Relaxed structures from a DFT study of Al on Si's site at the C core of the basal 30° Shockley partial in SiC (P63mc)

They can include metastable forms and reference structures, such as a clean host or a free molecule. Learned potentials proposed many of the starting structures, and made any amorphous part.

Carriers that the clean core traps (448 C and 448 Si atoms, charge +2), relaxed in r2SCAN:
896
Lattice="19.1785 -20.1684 -0.681 18.2296 20.1684 0.7312 0 0 12.3107" pbc="T T T"
C 20.708 -0.313 0.03
Si 11.87 0.265 0.049
Si 17.148 0.312 0.041
Si 20.814 -2.203 0.145
C 15.4 -0.33 0.094
C 17.268 -17.957 0.179
Si 20.836 -17.333 0.188
C 20.886 -15.442 0.244
C 20.897 -5.354 0.249
Si 19.103 -4.731 0.235
C 19.053 -2.835 0.167
C 24.431 -2.803 0.199
Si 15.493 -2.219 0.198
Si 26.203 -2.151 0.218
C 15.552 -15.433 0.276
Si 19.115 -14.808 0.254
C 19.14 -12.913 0.287
C 24.501 -12.928 0.312
Si 15.587 -12.284 0.322
Si 20.926 -12.29 0.289
C 15.593 -10.403 0.324
C 20.932 -10.398 0.302
Si 17.37 -9.771 0.302
Si 22.713 -9.766 0.324
C 17.363 -7.878 0.286
C 22.706 -7.863 0.32
Si 15.583 -7.259 0.3
Si 20.917 -7.247 0.287
C 15.564 -5.375 0.275
Si 13.782 -4.755 0.314
Si 24.47 -4.705 0.286
C 13.744 -2.863 0.279
Si 10.25 -2.317 0.338
C 13.805 -12.901 0.361
C 10.257 -10.39 0.428
C 26.288 -10.405 0.384
Si 12.037 -9.77 0.376
Si 28.071 -9.774 0.448
C 12.033 -7.892 0.357
Si 10.253 -7.283 0.418
Si 26.284 -7.222 0.393
C 10.249 -5.413 0.422
C 26.279 -5.303 0.363
C 28.066 -7.857 0.473
Si 8.479 -4.783 0.496
Si 29.895 -4.705 0.532
C 8.486 -2.906 0.535
C 31.671 -5.349 0.586
C 29.935 -2.798 0.583
Si 4.997 -2.221 0.647
Si 8.666 0.247 0.591
C 3.217 -2.844 0.661
Si 31.754 -2.195 0.671
C 5.071 -0.328 0.745
C 31.874 -0.296 0.811
Si 3.324 0.312 0.771
Si 35.421 0.322 0.82
Si 30.149 0.355 0.881
C 3.423 2.202 0.868
Si 7.05 2.786 0.936
Si 33.746 2.85 0.947
C 8.847 2.114 0.989
C 30.202 2.247 1.011
C 7.09 4.684 0.994
Si 5.304 5.336 0.961
Si 7.112 7.856 1.039
Si 28.486 2.984 1.14
Si 10.698 5.295 1.122
Si 32.023 5.383 1.062
C 10.691 7.211 1.123
C 28.49 4.831 1.163
Si 26.709 5.431 1.246
C 26.708 7.3 1.236
Si 12.473 7.85 1.205
Si 28.487 7.911 1.173
C 12.464 9.753 1.214
Si 24.925 10.403 1.23
C 24.928 12.281 1.224
Si 12.473 12.919 1.242
C 25 2.254 1.334
C 12.499 4.683 1.26
C 23.183 4.754 1.332
Si 16.076 5.35 1.331
C 16.053 7.246 1.285
C 21.384 7.266 1.314
Si 17.827 7.877 1.307
Si 23.151 7.902 1.289
C 17.818 9.766 1.292
C 23.149 9.778 1.268
Si 14.248 10.388 1.26
Si 19.595 10.401 1.293
C 14.252 12.291 1.278
C 19.602 12.293 1.298
Si 17.827 12.915 1.305
Si 23.157 12.911 1.27
C 17.85 14.806 1.333
C 23.173 14.792 1.299
Si 16.081 15.437 1.33
Si 21.409 15.432 1.334
C 14.343 2.189 1.427
C 19.71 2.215 1.442
Si 12.524 2.785 1.357
Si 17.916 2.838 1.436
Si 23.218 2.872 1.388
C 17.867 4.726 1.364
Si 21.4 5.377 1.351
C 16.127 17.335 1.385
Si 17.922 17.963 1.406
Si 25.069 0.361 1.472
C 17.997 19.859 1.483
C 18.066 -0.322 1.588
C 23.351 -0.298 1.556
Si 14.454 0.298 1.606
Si 19.809 0.322 1.553
C 19.929 -17.96 1.712
Si 18.169 -17.328 1.729
C 16.397 -2.846 1.738
C 21.732 -2.823 1.706
Si 18.151 -2.211 1.695
Si 23.498 -2.188 1.704
C 12.666 -0.352 1.698
C 18.214 -15.44 1.786
Si 16.45 -14.802 1.817
Si 21.793 -14.816 1.793
C 21.818 -12.917 1.826
Si 18.253 -12.289 1.831
Si 23.607 -12.297 1.849
C 18.26 -10.401 1.839
Si 20.039 -9.769 1.839
C 14.695 -7.88 1.848
C 20.031 -7.872 1.828
Si 18.247 -7.253 1.819
C 18.227 -5.364 1.785
C 23.582 -5.336 1.826
Si 16.441 -4.739 1.796
Si 21.78 -4.722 1.782
C 27.206 -2.721 1.826
Si 12.829 -2.234 1.81
C 16.47 -12.912 1.851
Si 12.926 -12.269 1.912
C 12.928 -10.397 1.906
C 23.609 -10.397 1.869
Si 14.704 -9.768 1.866
Si 25.393 -9.766 1.914
C 25.387 -7.851 1.921
Si 12.914 -7.264 1.884
Si 23.596 -7.236 1.864
C 12.895 -5.379 1.869
Si 11.114 -4.757 1.945
Si 27.191 -4.666 1.906
Si 9.364 -9.771 1.976
C 9.362 -7.899 1.963
Si 7.589 -7.274 2.023
Si 28.966 -7.232 2.028
C 7.597 -5.4 2.045
C 28.975 -5.319 2.041
C 11.068 -2.832 1.952
Si 5.838 -4.749 2.104
Si 32.583 -4.727 2.148
Si 7.665 -2.259 2.116
Si 29.051 -2.169 2.123
C 5.875 -2.856 2.161
C 32.63 -2.826 2.208
Si 2.347 -2.209 2.21
C 7.825 -0.367 2.194
Si 34.435 -2.203 2.252
C 2.415 -0.314 2.287
C 34.522 -0.307 2.347
Si 0.665 0.319 2.307
Si 6.025 0.287 2.274
C 29.28 -0.293 2.418
Si 32.776 0.332 2.374
Si 27.646 0.554 2.361
C 6.124 2.174 2.442
Si 4.344 2.819 2.425
C 32.849 2.22 2.48
Si 31.108 2.873 2.546
C 4.394 4.712 2.484
Si 9.781 2.726 2.619
C 9.792 4.645 2.625
C 31.127 4.754 2.607
Si 8.001 5.307 2.558
C 8.008 7.22 2.583
C 27.625 2.373 2.707
Si 29.376 5.428 2.69
C 29.376 7.297 2.705
Si 9.793 7.846 2.651
C 9.787 9.754 2.677
Si 11.57 10.388 2.743
Si 25.854 2.932 2.832
C 25.829 4.794 2.806
Si 13.395 5.328 2.801
C 13.376 7.23 2.76
C 24.044 7.284 2.826
Si 15.154 7.865 2.811
Si 20.492 7.888 2.85
Si 25.816 7.91 2.781
C 15.144 9.759 2.805
C 20.486 9.771 2.831
C 25.815 9.778 2.761
Si 16.925 10.394 2.828
Si 22.26 10.405 2.812
C 11.569 12.3 2.767
C 16.931 12.292 2.839
C 22.267 12.291 2.811
Si 15.153 12.913 2.826
Si 20.494 12.916 2.838
C 11.608 2.135 2.898
C 22.363 2.23 2.948
C 15.193 4.713 2.871
C 20.53 4.736 2.902
Si 18.743 5.363 2.896
Si 24.051 5.404 2.852
C 18.722 7.256 2.853
C 15.177 14.808 2.854
C 20.515 14.802 2.867
Si 18.748 15.436 2.882
C 18.791 17.33 2.937
C 26.077 -0.245 3.043
C 17.041 2.206 2.984
Si 15.239 2.824 2.955
Si 20.574 2.85 2.965
C 15.408 -0.334 3.138
C 20.715 -0.312 3.116
Si 17.152 0.311 3.099
Si 22.455 0.339 3.072
C 19.056 -2.833 3.248
Si 20.817 -2.202 3.226
C 17.269 -17.958 3.259
Si 20.837 -17.333 3.264
C 20.887 -15.443 3.321
Si 19.116 -14.808 3.331
C 15.564 -5.376 3.35
C 20.898 -5.353 3.328
Si 19.104 -4.73 3.314
C 13.745 -2.867 3.336
C 24.453 -2.788 3.273
Si 15.493 -2.222 3.263
Si 26.236 -2.135 3.295
Si 11.793 0.255 3.298
C 15.552 -15.434 3.355
C 13.806 -12.903 3.439
C 19.14 -12.914 3.365
C 24.499 -12.925 3.39
Si 15.588 -12.285 3.398
Si 20.927 -12.291 3.366
C 15.592 -10.403 3.399
C 20.932 -10.398 3.38
Si 17.37 -9.771 3.379
Si 22.714 -9.766 3.402
C 12.033 -7.892 3.434
C 17.363 -7.879 3.363
C 22.706 -7.863 3.398
Si 15.583 -7.26 3.378
Si 20.917 -7.247 3.366
C 26.283 -5.302 3.436
Si 13.783 -4.757 3.386
Si 24.478 -4.698 3.36
C 10.257 -10.391 3.507
C 26.288 -10.405 3.461
Si 12.037 -9.771 3.452
Si 28.071 -9.774 3.526
C 28.067 -7.857 3.55
Si 10.253 -7.284 3.486
Si 26.285 -7.221 3.468
C 10.248 -5.416 3.493
Si 8.476 -4.789 3.585
Si 29.896 -4.714 3.611
C 8.474 -2.917 3.645
Si 10.229 -2.316 3.599
C 31.672 -5.352 3.665
C 3.218 -2.844 3.732
C 29.938 -2.81 3.668
Si 4.999 -2.221 3.716
Si 31.756 -2.196 3.754
C 5.08 -0.327 3.789
Si 3.328 0.312 3.829
Si 8.594 0.262 3.84
C 31.878 -0.297 3.904
Si 35.424 0.321 3.903
Si 30.154 0.36 3.939
C 3.426 2.201 3.943
Si 7.036 2.801 4.021
Si 33.748 2.849 4.025
Si 5.3 5.341 4.04
C 8.812 2.138 4.085
C 30.22 2.241 4.092
C 7.082 4.694 4.073
Si 32.024 5.381 4.14
Si 7.112 7.856 4.117
C 10.219 -0.506 4.161
Si 28.508 2.951 4.205
C 28.488 4.805 4.247
Si 10.7 5.295 4.196
C 10.691 7.211 4.199
C 12.504 4.688 4.331
Si 26.711 5.423 4.323
C 26.71 7.294 4.314
Si 12.473 7.85 4.282
Si 28.487 7.91 4.253
C 12.465 9.753 4.291
C 23.15 9.777 4.346
Si 14.249 10.387 4.337
Si 24.925 10.403 4.307
C 24.929 12.282 4.301
Si 12.474 12.917 4.32
Si 23.158 12.911 4.345
C 25.006 2.27 4.407
Si 12.537 2.795 4.428
C 17.866 4.725 4.442
C 23.184 4.756 4.409
Si 16.075 5.348 4.409
Si 21.401 5.378 4.427
C 16.052 7.245 4.363
C 21.385 7.266 4.392
Si 17.826 7.877 4.384
Si 23.152 7.901 4.366
C 17.817 9.766 4.37
Si 19.595 10.4 4.371
C 14.253 12.29 4.355
C 19.602 12.293 4.376
Si 17.827 12.915 4.383
C 17.851 14.805 4.412
C 23.173 14.793 4.372
Si 16.081 15.436 4.408
Si 21.409 15.432 4.409
Si 25.115 0.396 4.525
C 14.359 2.191 4.499
C 19.708 2.215 4.519
Si 17.914 2.836 4.514
Si 23.217 2.876 4.462
C 16.128 17.334 4.466
Si 17.922 17.963 4.486
C 23.397 -0.292 4.633
Si 19.802 0.321 4.632
C 17.998 19.858 4.566
C 18.05 -0.32 4.667
Si 14.538 0.298 4.668
C 19.932 -17.961 4.79
Si 18.171 -17.329 4.807
C 16.387 -2.842 4.816
C 21.745 -2.818 4.782
Si 18.145 -2.209 4.772
Si 23.514 -2.186 4.779
C 12.849 -0.367 4.754
C 18.215 -15.44 4.864
Si 16.451 -14.802 4.895
Si 21.79 -14.812 4.871
C 16.47 -12.911 4.929
C 21.817 -12.914 4.904
Si 18.254 -12.288 4.909
Si 23.606 -12.297 4.927
C 18.259 -10.401 4.917
C 23.61 -10.397 4.947
Si 14.708 -9.775 4.944
Si 20.039 -9.769 4.916
C 14.705 -7.894 4.926
C 20.03 -7.871 4.905
Si 18.246 -7.252 4.897
Si 23.598 -7.235 4.94
C 12.928 -5.418 4.946
C 18.224 -5.363 4.863
C 23.586 -5.333 4.9
Si 16.436 -4.737 4.875
Si 21.785 -4.719 4.859
C 27.199 -2.734 4.909
Si 12.874 -2.26 4.884
Si 12.925 -12.271 4.99
C 12.927 -10.398 4.984
Si 25.394 -9.766 4.991
C 9.365 -7.891 5.041
C 25.388 -7.85 4.997
Si 12.93 -7.284 4.962
Si 11.154 -4.836 5.019
Si 27.188 -4.676 4.983
C 11.168 -3.008 5.021
Si 9.365 -9.767 5.054
Si 7.588 -7.275 5.102
Si 28.966 -7.235 5.106
C 7.589 -5.405 5.125
C 28.973 -5.323 5.12
Si 5.828 -4.755 5.182
Si 32.583 -4.729 5.226
C 5.842 -2.869 5.24
Si 7.602 -2.251 5.198
Si 29.028 -2.187 5.187
C 32.63 -2.828 5.289
Si 2.354 -2.209 5.288
Si 34.434 -2.204 5.331
C 7.614 -0.358 5.294
C 2.435 -0.314 5.364
C 29.18 -0.278 5.427
C 34.52 -0.308 5.43
Si 0.675 0.317 5.385
Si 5.928 0.303 5.365
Si 32.777 0.332 5.451
C 6.1 2.188 5.522
Si 4.334 2.831 5.505
C 32.851 2.219 5.561
Si 31.115 2.875 5.623
C 4.388 4.72 5.562
Si 8.003 5.308 5.634
Si 27.62 0.54 5.742
Si 9.8 2.739 5.687
C 9.797 4.652 5.702
C 31.128 4.752 5.686
C 8.008 7.221 5.661
Si 9.793 7.845 5.729
C 27.603 2.335 5.775
Si 29.375 5.42 5.766
C 13.374 7.228 5.839
C 29.375 7.29 5.783
C 9.787 9.753 5.755
C 25.816 9.779 5.838
Si 11.57 10.388 5.82
C 11.569 12.299 5.844
C 10.245 -0.515 5.9
Si 25.829 2.937 5.918
C 25.828 4.792 5.886
Si 13.393 5.325 5.882
Si 24.048 5.405 5.931
C 18.722 7.256 5.93
C 24.044 7.283 5.904
Si 15.153 7.864 5.889
Si 20.492 7.888 5.927
Si 25.817 7.909 5.858
C 15.143 9.759 5.883
C 20.486 9.772 5.909
Si 16.925 10.394 5.906
Si 22.261 10.406 5.889
C 16.93 12.291 5.917
C 22.268 12.293 5.889
Si 15.153 12.912 5.903
Si 20.495 12.917 5.915
C 15.176 14.807 5.932
C 20.517 14.803 5.944
C 11.639 2.154 5.958
C 22.366 2.231 6.023
Si 15.235 2.823 6.036
Si 20.574 2.851 6.041
C 15.191 4.713 5.951
C 20.53 4.736 5.978
Si 18.744 5.363 5.973
Si 18.75 15.436 5.96
C 18.795 17.331 6.016
Si 22.467 0.341 6.145
C 17.038 2.206 6.065
C 15.399 -0.33 6.248
C 20.724 -0.31 6.186
C 26.068 -0.263 6.167
Si 11.869 0.265 6.205
Si 17.147 0.312 6.196
C 17.269 -17.957 6.337
Si 20.836 -17.332 6.344
C 19.059 -2.832 6.322
Si 20.821 -2.201 6.3
C 15.553 -15.434 6.433
C 20.887 -15.442 6.399
Si 19.116 -14.808 6.409
C 19.141 -12.913 6.443
Si 20.927 -12.29 6.444
C 17.362 -7.879 6.442
Si 20.918 -7.246 6.442
C 15.563 -5.375 6.43
C 20.899 -5.352 6.403
Si 19.105 -4.729 6.39
Si 24.476 -4.703 6.44
C 13.744 -2.863 6.434
C 24.451 -2.792 6.356
Si 15.492 -2.219 6.353
Si 26.234 -2.169 6.39
C 13.806 -12.903 6.517
C 24.501 -12.928 6.467
Si 15.588 -12.285 6.477
C 15.592 -10.403 6.479
C 20.932 -10.398 6.458
C 26.288 -10.405 6.539
Si 12.037 -9.772 6.531
Si 17.37 -9.771 6.457
Si 22.714 -9.766 6.479
C 12.033 -7.893 6.512
C 22.707 -7.861 6.475
Si 15.582 -7.26 6.456
Si 26.284 -7.224 6.547
C 26.281 -5.306 6.516
Si 13.782 -4.755 6.469
Si 10.25 -2.317 6.493
C 10.256 -10.392 6.583
Si 28.071 -9.775 6.604
C 28.067 -7.858 6.628
Si 10.253 -7.283 6.574
C 10.249 -5.413 6.578
C 31.668 -5.348 6.743
Si 8.479 -4.783 6.651
Si 29.892 -4.71 6.688
C 8.486 -2.906 6.69
C 29.925 -2.796 6.739
Si 8.666 0.248 6.746
C 3.218 -2.844 6.816
Si 4.998 -2.221 6.803
Si 31.747 -2.199 6.827
C 5.072 -0.327 6.901
Si 3.324 0.312 6.927
C 31.844 -0.297 6.967
Si 35.422 0.322 6.98
Si 30.129 0.376 7.021
C 3.424 2.202 7.024
C 8.847 2.114 7.144
Si 7.05 2.786 7.091
Si 33.748 2.85 7.105
C 7.09 4.684 7.149
Si 5.304 5.336 7.117
C 30.209 2.246 7.167
Si 32.025 5.381 7.218
Si 7.112 7.856 7.194
Si 28.5 2.946 7.301
C 28.478 4.795 7.321
Si 10.698 5.295 7.277
C 10.69 7.211 7.278
Si 28.486 7.91 7.329
C 12.498 4.683 7.415
Si 26.705 5.423 7.405
C 16.053 7.246 7.44
C 26.709 7.293 7.392
Si 12.473 7.85 7.361
Si 23.151 7.901 7.444
C 12.464 9.753 7.369
C 17.818 9.766 7.448
C 23.149 9.777 7.423
Si 14.248 10.388 7.415
Si 19.595 10.401 7.448
Si 24.925 10.403 7.385
C 14.251 12.292 7.433
C 24.928 12.281 7.379
Si 12.472 12.918 7.398
Si 23.157 12.911 7.425
C 24.998 2.267 7.491
Si 12.524 2.785 7.512
Si 23.209 2.877 7.543
C 17.867 4.726 7.519
C 23.182 4.756 7.487
Si 16.076 5.35 7.486
Si 21.398 5.379 7.506
C 21.384 7.266 7.469
Si 17.827 7.877 7.462
C 19.602 12.293 7.454
Si 17.827 12.915 7.461
C 17.85 14.805 7.489
C 23.173 14.792 7.455
Si 16.081 15.436 7.486
Si 21.409 15.432 7.489
C 16.128 17.333 7.544
Si 25.092 0.394 7.644
C 14.343 2.189 7.582
C 19.709 2.216 7.594
Si 17.916 2.838 7.59
Si 17.922 17.963 7.564
C 17.998 19.859 7.642
C 18.065 -0.321 7.739
C 23.382 -0.294 7.712
Si 19.808 0.322 7.704
Si 18.151 -2.21 7.848
Si 14.453 0.298 7.761
C 19.93 -17.959 7.868
Si 18.17 -17.327 7.885
C 18.215 -15.439 7.942
Si 21.794 -14.816 7.948
C 18.227 -5.364 7.939
Si 21.782 -4.72 7.937
C 16.397 -2.846 7.892
C 21.74 -2.819 7.86
Si 23.508 -2.188 7.861
C 12.665 -0.352 7.853
Si 16.451 -14.801 7.972
C 16.471 -12.912 8.006
C 21.818 -12.916 7.981
Si 18.254 -12.288 7.987
Si 23.607 -12.297 8.004
C 18.26 -10.401 7.994
C 23.609 -10.397 8.024
Si 14.703 -9.769 8.022
Si 20.039 -9.768 7.994
C 14.694 -7.881 8.003
C 20.031 -7.871 7.982
Si 12.913 -7.264 8.039
Si 18.248 -7.253 7.974
Si 23.597 -7.237 8.018
C 12.895 -5.379 8.024
C 23.584 -5.335 7.979
Si 16.441 -4.739 7.951
C 27.191 -2.742 7.993
Si 12.829 -2.234 7.965
Si 12.925 -12.272 8.066
C 12.926 -10.399 8.061
Si 9.363 -9.771 8.131
Si 25.393 -9.767 8.069
C 9.362 -7.898 8.118
C 25.388 -7.851 8.076
Si 11.114 -4.757 8.1
Si 27.185 -4.682 8.065
C 11.068 -2.832 8.107
Si 7.589 -7.274 8.178
Si 28.966 -7.234 8.185
C 7.597 -5.4 8.2
C 28.972 -5.32 8.198
Si 5.838 -4.749 8.259
Si 32.58 -4.726 8.304
C 5.875 -2.856 8.316
Si 7.665 -2.259 8.271
Si 29.017 -2.187 8.271
C 7.826 -0.367 8.35
C 32.623 -2.823 8.365
Si 2.348 -2.209 8.366
Si 34.43 -2.204 8.407
C 2.416 -0.314 8.443
Si 6.025 0.287 8.43
C 29.15 -0.273 8.504
C 34.506 -0.306 8.503
Si 0.667 0.319 8.463
Si 32.757 0.335 8.53
C 6.125 2.174 8.597
C 32.843 2.22 8.637
Si 4.345 2.819 8.581
C 4.394 4.712 8.639
Si 31.107 2.875 8.71
Si 8.001 5.307 8.713
C 8.008 7.22 8.739
Si 9.781 2.726 8.775
C 9.792 4.645 8.78
C 31.124 4.753 8.762
Si 29.371 5.418 8.846
Si 9.793 7.845 8.807
C 9.787 9.754 8.833
Si 27.604 0.541 8.914
C 27.592 2.336 8.866
C 13.376 7.23 8.915
C 29.374 7.289 8.856
Si 25.815 7.909 8.937
C 25.815 9.778 8.916
Si 11.57 10.388 8.898
C 11.569 12.3 8.922
Si 25.819 2.937 9.009
C 15.193 4.713 9.026
C 25.824 4.793 8.966
Si 13.395 5.328 8.956
Si 24.045 5.406 9.011
C 18.721 7.256 9.008
C 24.043 7.284 8.982
Si 15.154 7.865 8.967
Si 20.491 7.888 9.005
C 15.143 9.76 8.961
C 20.485 9.772 8.986
Si 16.925 10.394 8.984
Si 22.26 10.405 8.967
C 16.93 12.292 8.995
C 22.267 12.291 8.966
Si 15.152 12.913 8.981
Si 20.494 12.916 8.993
C 15.174 14.809 9.009
C 20.515 14.802 9.022
Si 18.749 15.435 9.038
C 11.608 2.135 9.054
C 17.041 2.206 9.138
C 22.358 2.231 9.101
Si 15.239 2.824 9.11
Si 20.571 2.851 9.12
C 20.528 4.737 9.057
Si 18.742 5.363 9.051
C 18.792 17.33 9.093
C 26.039 -0.267 9.24
Si 22.446 0.339 9.225
C 15.408 -0.334 9.292
C 20.708 -0.312 9.26
Si 17.151 0.311 9.252
C 17.267 -17.956 9.413
Si 20.838 -17.333 9.42
C 19.054 -2.834 9.401
C 24.444 -2.795 9.436
Si 15.493 -2.222 9.418
Si 20.815 -2.202 9.379
C 15.552 -15.433 9.509
C 20.887 -15.442 9.477
Si 19.116 -14.808 9.486
C 19.141 -12.913 9.52
C 24.499 -12.925 9.545
Si 20.927 -12.29 9.522
C 20.932 -10.398 9.535
Si 17.37 -9.771 9.534
C 17.363 -7.879 9.518
Si 15.583 -7.26 9.533
Si 20.917 -7.247 9.52
C 15.564 -5.376 9.504
C 20.897 -5.354 9.481
Si 13.783 -4.757 9.541
Si 19.104 -4.73 9.468
Si 24.473 -4.704 9.52
C 13.745 -2.867 9.49
Si 26.225 -2.167 9.475
Si 11.793 0.255 9.453
C 13.806 -12.902 9.594
Si 15.588 -12.284 9.553
C 15.592 -10.403 9.554
C 26.288 -10.405 9.617
Si 12.037 -9.771 9.607
Si 22.714 -9.767 9.557
C 12.033 -7.892 9.59
C 22.706 -7.863 9.553
Si 10.253 -7.284 9.642
Si 26.283 -7.225 9.626
C 10.248 -5.416 9.648
C 26.279 -5.307 9.596
C 10.257 -10.39 9.66
Si 28.071 -9.775 9.682
C 28.067 -7.857 9.706
Si 8.476 -4.789 9.74
C 31.667 -5.346 9.82
Si 29.889 -4.704 9.768
C 8.474 -2.917 9.801
C 29.919 -2.787 9.821
Si 10.229 -2.316 9.754
C 3.218 -2.844 9.888
Si 4.999 -2.221 9.872
Si 31.74 -2.195 9.907
C 5.081 -0.327 9.944
C 31.828 -0.292 10.047
Si 3.329 0.312 9.984
Si 8.594 0.262 9.996
Si 35.42 0.323 10.055
Si 30.101 0.38 10.142
C 3.427 2.201 10.098
C 8.812 2.138 10.24
C 30.197 2.253 10.247
Si 7.036 2.801 10.176
Si 33.746 2.851 10.181
C 7.082 4.694 10.229
Si 5.3 5.341 10.195
C 10.219 -0.506 10.317
Si 32.023 5.382 10.296
Si 7.111 7.856 10.272
Si 28.48 2.952 10.403
C 28.479 4.805 10.397
Si 10.7 5.295 10.351
C 10.691 7.211 10.354
Si 12.473 7.85 10.438
Si 28.486 7.912 10.406
C 12.465 9.753 10.447
C 12.504 4.688 10.486
Si 26.705 5.427 10.485
C 16.052 7.245 10.518
C 21.383 7.267 10.547
C 26.708 7.297 10.469
Si 17.826 7.877 10.54
Si 23.15 7.903 10.522
C 17.817 9.766 10.526
C 23.149 9.778 10.501
Si 14.248 10.388 10.493
Si 19.595 10.401 10.526
Si 24.925 10.404 10.462
C 14.251 12.293 10.511
C 19.602 12.293 10.532
C 24.929 12.283 10.456
Si 12.471 12.92 10.476
Si 17.827 12.915 10.539
Si 23.158 12.911 10.5
C 23.173 14.793 10.527
C 24.987 2.26 10.569
Si 12.537 2.795 10.583
Si 23.209 2.875 10.621
C 17.865 4.725 10.598
C 23.18 4.756 10.565
Si 16.075 5.348 10.565
Si 21.398 5.379 10.584
C 17.85 14.805 10.567
Si 16.081 15.437 10.563
Si 21.409 15.432 10.564
C 16.127 17.334 10.619
Si 17.922 17.963 10.64
Si 25.067 0.374 10.724
C 14.36 2.191 10.655
C 19.707 2.215 10.674
Si 17.913 2.836 10.669
C 17.996 19.859 10.719
C 18.047 -0.321 10.82
C 23.348 -0.295 10.774
Si 14.539 0.297 10.823
Si 19.798 0.321 10.783
C 19.932 -17.96 10.944
C 21.732 -2.823 10.937
Si 18.143 -2.21 10.926
Si 23.496 -2.185 10.937
C 12.85 -0.367 10.91
Si 18.171 -17.328 10.961
C 18.215 -15.439 11.019
Si 16.45 -14.802 11.05
Si 21.791 -14.812 11.027
C 18.223 -5.364 11.018
Si 16.436 -4.737 11.029
Si 21.78 -4.722 11.014
C 16.386 -2.842 10.971
Si 12.875 -2.261 11.039
C 16.47 -12.911 11.084
C 21.817 -12.914 11.059
Si 12.926 -12.269 11.144
Si 18.254 -12.288 11.064
Si 23.606 -12.297 11.083
C 12.928 -10.395 11.139
C 18.259 -10.401 11.072
C 23.609 -10.398 11.102
Si 14.708 -9.774 11.099
Si 20.039 -9.769 11.071
Si 25.393 -9.766 11.147
C 14.706 -7.893 11.081
C 20.03 -7.872 11.06
Si 12.931 -7.284 11.117
Si 18.246 -7.253 11.052
Si 23.596 -7.238 11.096
C 12.928 -5.418 11.101
C 23.581 -5.338 11.056
Si 27.186 -4.676 11.144
C 27.191 -2.74 11.069
Si 9.365 -9.767 11.209
C 9.365 -7.89 11.196
C 25.387 -7.851 11.155
Si 11.154 -4.836 11.174
C 11.169 -3.008 11.177
Si 7.588 -7.275 11.257
Si 28.966 -7.233 11.262
C 7.589 -5.405 11.28
C 28.972 -5.32 11.276
Si 5.828 -4.755 11.337
Si 32.582 -4.726 11.38
C 5.842 -2.869 11.396
C 32.627 -2.824 11.438
Si 7.602 -2.251 11.353
Si 2.354 -2.209 11.443
Si 29.015 -2.16 11.362
C 7.614 -0.358 11.45
Si 34.431 -2.203 11.482
C 2.434 -0.313 11.518
Si 0.674 0.318 11.538
Si 5.928 0.303 11.521
C 29.141 -0.257 11.628
C 34.513 -0.306 11.574
Si 32.767 0.336 11.603
C 6.1 2.188 11.678
C 32.844 2.222 11.712
Si 4.334 2.831 11.661
C 4.388 4.72 11.717
Si 9.8 2.739 11.842
Si 31.104 2.876 11.787
C 31.125 4.756 11.839
Si 8.003 5.308 11.79
C 8.008 7.221 11.817
C 27.585 2.376 11.937
C 9.798 4.652 11.857
Si 29.375 5.43 11.919
C 29.376 7.298 11.932
Si 9.793 7.845 11.884
C 9.787 9.754 11.91
C 25.819 4.801 12.042
Si 13.393 5.324 12.037
C 13.375 7.228 11.994
Si 15.153 7.865 12.044
Si 25.815 7.912 12.014
C 15.143 9.759 12.038
C 25.816 9.781 11.993
Si 11.57 10.388 11.976
Si 22.261 10.406 12.044
C 11.569 12.3 12
C 22.268 12.293 12.044
C 10.245 -0.515 12.056
C 11.639 2.154 12.113
Si 25.829 2.941 12.073
C 15.191 4.712 12.107
C 20.529 4.737 12.135
Si 18.743 5.363 12.128
Si 24.045 5.409 12.088
C 18.722 7.256 12.086
C 24.041 7.287 12.059
Si 20.491 7.888 12.083
C 20.486 9.772 12.064
Si 16.924 10.394 12.061
C 16.93 12.292 12.072
Si 15.152 12.913 12.059
Si 20.495 12.917 12.071
C 15.175 14.809 12.086
C 20.516 14.803 12.1
Si 18.75 15.436 12.115
C 25.945 -0.286 12.245
C 17.039 2.206 12.221
C 22.359 2.23 12.181
Si 15.235 2.823 12.191
Si 20.573 2.85 12.198
C 18.795 17.332 12.17
Si 22.446 0.337 12.299
Si 27.58 0.559 12.293
